Relaxed crystal structures

Ti4Ga3Ge5 (I-4m2), relaxed in r2SCAN:
{"group": "I-4m2", "cell": {"a": 3.699, "c": 27.951}, "sites": [["Ti", "4e", 0, 0, 0.1747], ["Ti", "4f", 0, 0.5, 0.0735], ["Ga", "4e", 0, 0, 0.339], ["Ga", "2c", 0, 0.5, 0.25], ["Ge", "2a", 0, 0, 0], ["Ge", "2b", 0, 0, 0.5], ["Ge", "2d", 0, 0.5, 0.75], ["Ge", "4f", 0, 0.5, 0.5995]]}

Ti20Ga15Ge25F (C2), no spin, relaxed in r2SCAN:
{"group": "I2", "cell": {"a": 8.286, "b": 28.259, "c": 8.3, "beta": 89.86}, "sites": [["F", "2a", 0, 0.1991, 0], ["Ge", "2b", 0.5, -0.0011, 0], ["Ge", "4c", 0.1002, -0.0006, 0.1997], ["Ge", "4c", 0.7002, -0.001, 0.4008], ["Ge", "2b", 0.5, 0.4992, 0], ["Ge", "4c", 0.4007, -0.0008, 0.3], ["Ge", "4c", 0.2001, -0.0006, 0.8999], ["Ti", "2a", 0, 0.0723, 0], ["Ti", "4c", 0.4016, 0.0709, 0.7975], ["Ti", "4c", 0.2016, 0.0718, 0.4009], ["Ge", "2a", 0, 0.5993, 0], ["Ge", "4c", 0.9039, 0.0973, 0.3046], ["Ge", "4c", 0.3029, 0.0974, 0.1048], ["Ga", "2b", 0.5, 0.6607, 0], ["Ga", "4c", 0.4045, 0.1606, 0.3003], ["Ga", "4c", 0.2192, 0.1513, 0.8899], ["Ti", "2b", 0.5, 0.1763, 0], ["Ti", "4c", 0.1065, 0.1732, 0.2086], ["Ti", "4c", 0.7026, 0.176, 0.4022], ["Ga", "2a", 0, 0.2683, 0], ["Ga", "4c", 0.3992, 0.2506, 0.7985], ["Ga", "4c", 0.1996, 0.2509, 0.3973], ["Ge", "2a", 0, 0.7507, 0], ["Ge", "4c", 0.8993, 0.2511, 0.3042], ["Ge", "4c", 0.3038, 0.2512, 0.101], ["Ti", "2b", 0.5, 0.8256, 0], ["Ti", "4c", 0.4008, 0.3258, 0.2996], ["Ti", "4c", 0.2052, 0.327, 0.8967], ["Ga", "2b", 0.5, 0.3393, 0], ["Ga", "4c", 0.1018, 0.3421, 0.2031], ["Ga", "4c", 0.7001, 0.339, 0.4025], ["Ge", "2a", 0, 0.9004, 0], ["Ge", "4c", 0.8982, 0.4011, 0.3016], ["Ge", "4c", 0.3014, 0.4012, 0.0991], ["Ti", "2a", 0, 0.4263, 0], ["Ti", "4c", 0.4007, 0.4266, 0.7992], ["Ti", "4c", 0.2004, 0.4266, 0.3997]]}

Ti4Ga2AlGe5 (I-4m2), relaxed in PBEsol:
{"group": "I-4m2", "cell": {"a": 3.689, "c": 27.504}, "sites": [["Ti", "4e", 0, 0, 0.1735], ["Ti", "4f", 0, 0.5, 0.074], ["Ga", "4e", 0, 0, 0.3374], ["Al", "2c", 0, 0.5, 0.25], ["Ge", "2a", 0, 0, 0], ["Ge", "2b", 0, 0, 0.5], ["Ge", "2d", 0, 0.5, 0.75], ["Ge", "4f", 0, 0.5, 0.5987]]}
